Relaxed structures from a DFT study of interstitial H near the interface of Si3N4 on Si(001)

They can include metastable forms and reference structures, such as a clean host or a free molecule. Learned potentials proposed many of the starting structures, and made any amorphous part.

A periodic cell (H37N144Si326, net moment 1 μB), relaxed in HSE06:
507
Lattice="11.5491 11.5491 0 -11.5491 11.5491 0 0.5542 0.4135 28.1478" pbc="T T T"
Si -4.992 8.94 0.033
Si 6.552 8.941 0.024
N -4.674 15.085 0.039
N 6.871 15.078 0.04
N -0.132 5.003 0.111
N -4.999 10.627 0.128
N 6.544 10.629 0.12
N -0.135 16.555 0.112
H 0.102 5.974 0.267
H 0.09 17.531 0.255
N -7.506 15.515 0.479
N 4.046 15.491 0.471
N -7.399 11.759 0.579
N 4.152 11.772 0.576
Si -1.842 12 0.803
Si 9.704 11.999 0.804
Si -1.619 4.546 0.981
Si -1.832 8.47 0.964
Si -1.62 16.098 0.99
Si -1.838 20.02 0.962
Si 2.496 3.465 1.143
Si -9.007 11.515 1.244
Si 2.546 11.518 1.238
Si 2.493 15.01 1.15
Si 5.648 15.349 1.218
Si -5.906 15.357 1.212
Si 2.822 7.718 1.351
Si -5.909 11.407 1.415
Si 5.64 11.407 1.411
Si 2.82 19.269 1.354
Si -6.334 7.829 1.559
Si 5.216 7.83 1.556
Si -1.585 2.362 2.22
Si -1.585 13.911 2.224
Si 2.128 5.656 2.352
Si -1.774 6.385 2.373
Si 2.129 17.205 2.354
Si -1.775 17.938 2.376
Si -5.658 5.804 2.516
Si -1.917 10.202 2.486
Si 9.631 10.201 2.487
Si -5.657 17.356 2.514
Si -9.385 9.636 2.591
Si 2.166 9.637 2.584
Si -5.56 13.466 2.572
Si 5.991 13.461 2.577
Si -9.278 13.357 2.704
Si 2.27 13.352 2.708
Si -5.831 9.675 2.937
Si 5.716 9.676 2.934
Si 0.186 6.054 3.704
Si -3.518 13.707 3.726
Si 8.034 13.707 3.727
Si 0.186 17.603 3.705
Si 0.203 2.148 3.788
Si -3.669 6.049 3.774
Si 0.101 9.882 3.77
Si 0.203 13.697 3.791
Si -3.67 17.6 3.776
Si 0.098 21.43 3.773
Si 3.971 5.769 3.889
Si 3.971 17.318 3.892
Si -3.723 9.848 3.958
Si 7.824 9.848 3.958
Si -7.402 13.478 4.058
Si 4.148 13.476 4.06
Si -7.706 9.734 4.229
Si 3.842 9.735 4.226
Si -3.62 4.076 5.119
Si 0.181 4.108 5.113
Si 0.168 7.925 5.144
Si -3.621 15.626 5.119
Si 0.181 15.657 5.114
Si 0.168 19.473 5.146
Si 0.165 0.225 5.196
Si -3.694 7.885 5.245
Si 7.854 7.886 5.246
Si -3.656 11.818 5.23
Si 0.165 11.773 5.197
Si 7.894 11.817 5.23
Si 3.951 7.697 5.319
Si -7.501 15.475 5.304
Si 4.048 15.474 5.305
Si 3.952 19.246 5.321
Si -7.542 11.672 5.498
Si 4.006 11.67 5.5
Si -1.722 4.056 6.519
Si -1.723 15.606 6.519
Si 2.063 4.031 6.564
Si -5.618 7.837 6.602
Si 2.023 7.847 6.613
Si 5.93 7.838 6.601
Si -1.739 7.858 6.556
Si -1.74 11.728 6.603
Si 9.809 11.728 6.603
Si -5.529 15.579 6.563
Si 2.063 15.58 6.565
Si 6.02 15.579 6.563
Si -1.739 19.407 6.557
Si 2.023 19.396 6.615
Si -5.536 11.734 6.689
Si 6.013 11.733 6.689
Si -9.536 11.752 6.69
Si 2.013 11.752 6.691
Si -1.739 2.149 7.92
Si -1.738 5.947 7.939
Si -1.739 13.698 7.92
Si -1.738 17.496 7.939
Si 2.038 2.154 7.988
Si -5.581 5.93 7.961
Si 2.054 5.933 7.961
Si 5.967 5.931 7.961
Si -9.481 9.768 7.976
Si -5.577 9.754 7.977
Si -1.743 9.767 7.954
Si 2.068 9.767 7.976
Si 5.972 9.754 7.977
Si 9.806 9.768 7.954
Si -5.573 13.696 7.983
Si 2.038 13.703 7.989
Si 5.976 13.695 7.983
Si 2.054 17.482 7.962
Si 0.136 2.15 9.35
Si -3.663 5.947 9.314
Si 0.162 5.932 9.338
Si 4.008 5.957 9.286
Si -3.665 9.739 9.342
Si 7.884 9.739 9.342
Si -7.531 9.774 9.306
Si 4.018 9.774 9.307
Si -7.542 13.704 9.296
Si -3.641 13.7 9.318
Si 4.007 13.704 9.296
Si 7.908 13.699 9.319
Si -3.663 17.497 9.314
Si 0.161 17.481 9.339
Si 4.009 17.506 9.287
Si 0.167 9.744 9.352
Si 0.136 13.699 9.35
Si 0.167 21.294 9.353
Si -7.533 11.734 10.595
Si -3.659 11.733 10.603
Si 0.166 11.724 10.626
Si 4.016 11.734 10.596
Si 7.89 11.732 10.604
Si 11.715 11.724 10.627
Si -3.671 4.066 10.717
Si 0.165 4.06 10.742
Si 3.998 4.071 10.682
Si -3.679 7.818 10.741
Si 0.176 7.817 10.748
Si 4.014 7.846 10.7
Si 7.871 7.818 10.742
Si -3.67 15.615 10.717
Si 0.165 15.609 10.743
Si 3.998 15.62 10.682
Si 0.177 19.366 10.748
Si 4.014 19.395 10.7
Si -5.6 11.771 11.921
Si 5.948 11.771 11.922
Si -1.751 11.671 11.965
Si 9.797 11.672 11.967
Si -9.446 11.753 11.956
Si 2.103 11.753 11.956
Si -5.636 15.635 12.044
Si 5.913 15.634 12.044
Si -1.753 4.072 12.091
Si 2.109 4.08 12.095
Si -5.632 7.828 12.101
Si -1.754 7.784 12.108
Si 2.118 7.83 12.121
Si 5.917 7.829 12.101
Si -1.753 15.621 12.091
Si 2.109 15.628 12.096
Si -1.754 19.334 12.109
Si 2.119 19.379 12.122
Si -5.571 9.87 13.277
Si 2.074 9.856 13.329
Si 5.977 9.87 13.278
Si -1.742 13.608 13.265
Si 9.806 13.608 13.266
Si -5.667 13.675 13.312
Si 5.883 13.675 13.314
Si 2.075 21.405 13.329
Si 2.146 2.103 13.351
Si -1.754 9.759 13.354
Si 9.795 9.759 13.355
Si 2.146 13.651 13.351
Si -1.749 5.918 13.593
Si 2.138 5.93 13.6
Si 5.881 5.913 13.561
Si -1.748 17.467 13.594
Si 2.139 17.479 13.601
Si 5.881 17.461 13.562
Si -3.694 13.569 14.524
Si 7.854 13.571 14.528
Si 0.179 2.025 14.591
Si -7.502 10.021 14.57
Si 4.046 10.02 14.57
Si 0.18 13.572 14.591
Si -3.686 9.74 14.678
Si 7.863 9.74 14.679
Si 0.158 9.778 14.711
Si 0.159 21.328 14.711
Si -7.524 13.741 14.788
Si 4.025 13.739 14.789
Si -3.738 5.845 14.922
Si -3.737 17.396 14.921
Si 0.211 5.924 14.985
Si 0.212 17.473 14.985
Si 4.024 5.923 15.112
Si 4.024 17.471 15.112
Si -3.7 11.723 15.922
Si 7.849 11.724 15.923
Si -7.433 8.219 15.97
Si 4.113 8.219 15.971
Si 0.096 11.725 16.016
Si 11.645 11.728 16.016
Si 0.171 3.79 16.096
Si -3.776 7.869 16.147
Si 7.772 7.869 16.148
Si -7.534 11.829 16.124
Si 4.012 11.827 16.126
Si -3.684 15.287 16.074
Si 0.174 15.338 16.095
Si 7.865 15.288 16.079
Si 0.287 7.979 16.243
Si 0.289 19.529 16.243
Si -7.554 15.353 16.57
Si 3.998 15.352 16.571
H -1.931 9.808 17.124
H 9.62 9.81 17.118
Si -1.75 3.152 17.281
Si -1.806 8.317 17.304
Si -1.861 12.228 17.276
Si 9.689 12.232 17.276
Si -1.75 14.698 17.274
Si -1.804 19.869 17.302
Si 2.351 8.679 17.394
Si -5.519 11.702 17.387
Si 6.029 11.702 17.387
Si -9.556 11.79 17.394
Si 1.99 11.786 17.398
Si 2.355 20.232 17.392
Si -5.645 8.53 17.459
Si 5.902 8.529 17.46
Si -5.378 14.759 17.641
Si 6.17 14.761 17.647
Si 1.812 3.31 17.73
Si 1.815 14.854 17.732
N -5.465 10.132 18.168
N 6.082 10.131 18.168
N -9.434 10.249 18.251
N 2.109 10.245 18.254
N 1.632 1.643 18.473
N 2.769 7.433 18.543
N -5.265 13.1 18.459
N 6.28 13.099 18.457
N 1.626 13.188 18.477
N 2.774 18.985 18.543
N -5.898 7.378 18.735
N 5.646 7.376 18.733
H -5.169 6.676 18.806
H 6.375 6.673 18.803
N -1.739 3.991 18.87
N 1.34 4.522 18.939
H 0.038 7.192 18.885
H -4.727 10.093 18.879
H 6.819 10.093 18.88
N -1.738 15.543 18.863
N -4.895 15.879 18.935
N 6.654 15.88 18.943
N 1.345 16.066 18.942
H 0.044 18.749 18.884
N 4.017 5.095 19.423
Si 4.174 6.83 19.406
N -0.409 9.884 19.434
Si -1.61 11.147 19.391
Si 9.945 11.157 19.39
N 4.024 16.648 19.432
Si 4.179 18.383 19.407
N -0.402 21.44 19.43
Si 1.358 7.331 19.536
Si 1.363 18.89 19.535
Si -1.717 8.71 19.614
Si -1.712 20.271 19.61
Si -3.317 4.064 19.669
Si -3.316 15.623 19.656
Si -0.212 15.79 19.748
Si -0.213 4.243 19.757
Si 1.252 10.146 19.788
Si 1.258 21.703 19.785
Si 0.796 1.368 20.042
Si 0.787 12.91 20.044
N -2.785 10.072 20.117
N 8.77 10.081 20.115
N -0.874 12.413 20.219
N 10.688 12.418 20.214
Si -5.125 13.246 20.218
Si 6.42 13.243 20.218
Si 5.376 15.85 20.188
Si -6.178 15.854 20.177
Si 2.476 4.892 20.263
Si 2.478 16.449 20.259
H -1.493 13.201 20.363
H 10.069 13.195 20.416
N 1.639 8.728 20.546
N 1.647 20.286 20.545
N -3.712 14.183 20.614
N 7.829 14.174 20.614
N 0.515 2.924 20.655
N -6.43 14.261 20.709
N 5.109 14.256 20.703
N 0.495 14.467 20.653
N 1.746 6.329 20.814
N -9.939 11.539 20.8
N 1.599 11.533 20.803
N 1.749 17.886 20.812
H 4.009 10.249 20.883
H -7.538 10.254 20.884
N -2.24 7.762 20.988
H -5.404 8.676 21.041
H 6.145 8.678 21.038
N -2.234 19.321 20.982
N -3.148 5.05 21.081
N -3.142 16.615 21.068
N 4.156 7.166 21.178
N 4.16 18.718 21.18
N -0.594 5.06 21.267
N -0.587 16.617 21.253
Si 2.581 7.717 21.528
N -5.543 12.122 21.509
N 5.999 12.119 21.508
Si 2.585 19.274 21.528
H -5.02 5.784 21.602
Si -3.182 9.22 21.597
Si 8.367 9.229 21.592
N -5.758 16.669 21.635
H -5.033 17.369 21.566
Si -1.945 6.15 21.684
N -4.909 9.235 21.732
N 6.642 9.239 21.726
N 5.785 16.652 21.661
Si -1.931 17.711 21.668
N 3.104 4.374 21.807
N 3.094 15.926 21.808
N -7.545 10.41 21.891
N 4.001 10.406 21.89
Si -0.292 3.483 22.042
Si -0.289 15.05 22.04
Si 8.314 15.139 21.99
Si -3.24 15.162 21.973
Si 4.293 5.702 22.216
Si -8.886 11.482 22.23
Si 2.66 11.476 22.228
Si -6.655 13.345 22.161
Si 4.891 13.344 22.159
Si 4.289 17.25 22.207
Si -5.833 10.581 22.293
Si 5.713 10.58 22.296
N -1.757 2.769 22.373
N -8.368 13.13 22.364
N 3.175 13.127 22.359
N -1.769 14.377 22.409
H 0.058 8.728 22.474
H 0.082 20.328 22.492
Si 2.516 3.115 22.839
H -0.524 11.57 22.809
H 11.023 11.58 22.81
Si 2.512 14.659 22.831
N -0.234 7.948 23.049
N -0.218 19.534 23.042
N 2.415 8.076 23.113
N 2.423 19.629 23.115
N 0.831 3.047 23.215
N -2.565 9.545 23.226
N 8.982 9.55 23.221
N 0.826 14.599 23.212
N -2.266 6.42 23.415
N -2.214 17.977 23.404
N -3.569 15.396 23.7
N 8.009 15.357 23.7
Si -1.723 8.083 23.825
N -9.453 10.846 23.8
N 2.096 10.841 23.799
N -0.659 11.543 23.817
N 10.892 11.533 23.818
N -6.104 13.571 23.825
N 5.442 13.576 23.818
Si -1.708 19.656 23.816
N 4.246 5.937 23.921
Si 1.116 7.42 23.938
N -3.326 12.498 23.871
N 8.227 12.496 23.866
Si -2.439 13.956 23.914
Si 9.116 13.963 23.899
H -5.106 15.852 23.876
N 4.224 17.49 23.913
Si 1.118 18.982 23.936
N -5.482 10.812 24.006
N 6.06 10.816 24.007
N 1.387 5.783 24.105
N 1.368 17.341 24.106
Si -2.315 11.078 24.185
Si 9.232 11.085 24.184
H 4.429 19.476 24.241
H 4.414 7.878 24.341
Si 2.671 9.249 24.309
Si 2.672 20.807 24.311
N 3.088 3.522 24.383
Si 6.591 12.425 24.449
N 3.083 15.072 24.374
Si -3.151 5.323 24.478
Si -4.963 12.417 24.456
Si -3.088 16.933 24.499
H 0.637 5.266 24.551
H 0.612 16.832 24.552
N -7.246 8.828 24.689
N 4.298 8.823 24.701
Si 2.837 16.746 24.749
Si 0.449 2.753 24.839
Si 2.865 5.21 24.754
Si 0.804 11.543 24.773
Si 0.449 14.299 24.838
Si 0.801 23.096 24.775
Si 5.601 5.484 24.929
N -4.504 6.286 24.892
N -4.442 17.867 24.907
Si 5.495 17.183 25.019
N -1.259 2.526 25.063
N -1.265 14.08 25.073
Si -7.096 14.311 25.089
Si 4.467 14.335 25.07
N 1.404 8.441 25.318
Si -5.98 9.758 25.29
Si 5.561 9.762 25.293
N 1.409 19.995 25.321
N 1.292 1.487 25.538
N -1.448 8.402 25.547
N 1.298 13.036 25.533
N -1.448 19.956 25.543
N 5.232 15.683 25.79
N 0.405 4.086 25.908
N -2.744 10.831 25.856
N 8.804 10.833 25.855
N -6.326 15.621 25.852
N 0.414 15.63 25.909
N -2.429 4.888 26.011
N -2.398 16.448 26.023
N 0.342 10.719 26.144
N 0.342 22.269 26.147
Si -1.235 3.727 26.25
N -4.977 12.538 26.196
N 6.577 12.553 26.191
N -4.56 8.828 26.281
N 6.98 8.836 26.289
Si 0.115 9.044 26.253
N -7.638 13.223 26.307
N 3.928 13.27 26.314
Si -1.222 15.274 26.268
Si 0.114 20.596 26.254
Si -4.775 7.063 26.446
Si 6.764 7.058 26.438
Si -2.727 9.22 26.353
Si 8.816 9.221 26.35
N 2.821 5.342 26.493
N 5.22 6.469 26.516
N -6.779 10.545 26.542
N 4.758 10.574 26.529
N 2.821 16.881 26.491
N 5.197 18.059 26.566
Si -9.245 13.252 26.948
Si 2.313 13.261 26.943
H -7.507 10.006 26.987
H 4.029 10.04 26.98
Si -3.551 11.927 27.041
Si 7.998 11.93 27.036
Si -6.513 12.153 27.01
Si 5.042 12.175 27.004
Si 4.453 5.067 27.062
Si 4.447 16.604 27.073
Si 1.434 4.567 27.161
Si 1.431 16.115 27.169
H -1.299 3.241 27.63
H -1.283 14.787 27.646
Si -2.96 5.08 27.681
N -3.757 6.578 27.697
Si -2.96 16.644 27.691
N -3.762 18.135 27.703
Si 0.445 11.076 27.823
Si 0.44 22.623 27.827
N 2.081 3.175 27.936
N -2.518 12.866 27.905
N 9.027 12.865 27.91
N 2.075 14.725 27.944
N 0.048 9.255 28.019
N -9.525 11.879 28.01
N 2.032 11.883 27.999
N 0.047 20.801 28.02
H -3.162 7.311 28.07
H 2.995 8.315 28.069
N -2.708 8.994 28.061
N 8.839 9 28.058
H -3.783 14.531 28.133
H 7.763 14.525 28.133
H -3.165 18.868 28.072
H 2.994 19.866 28.073
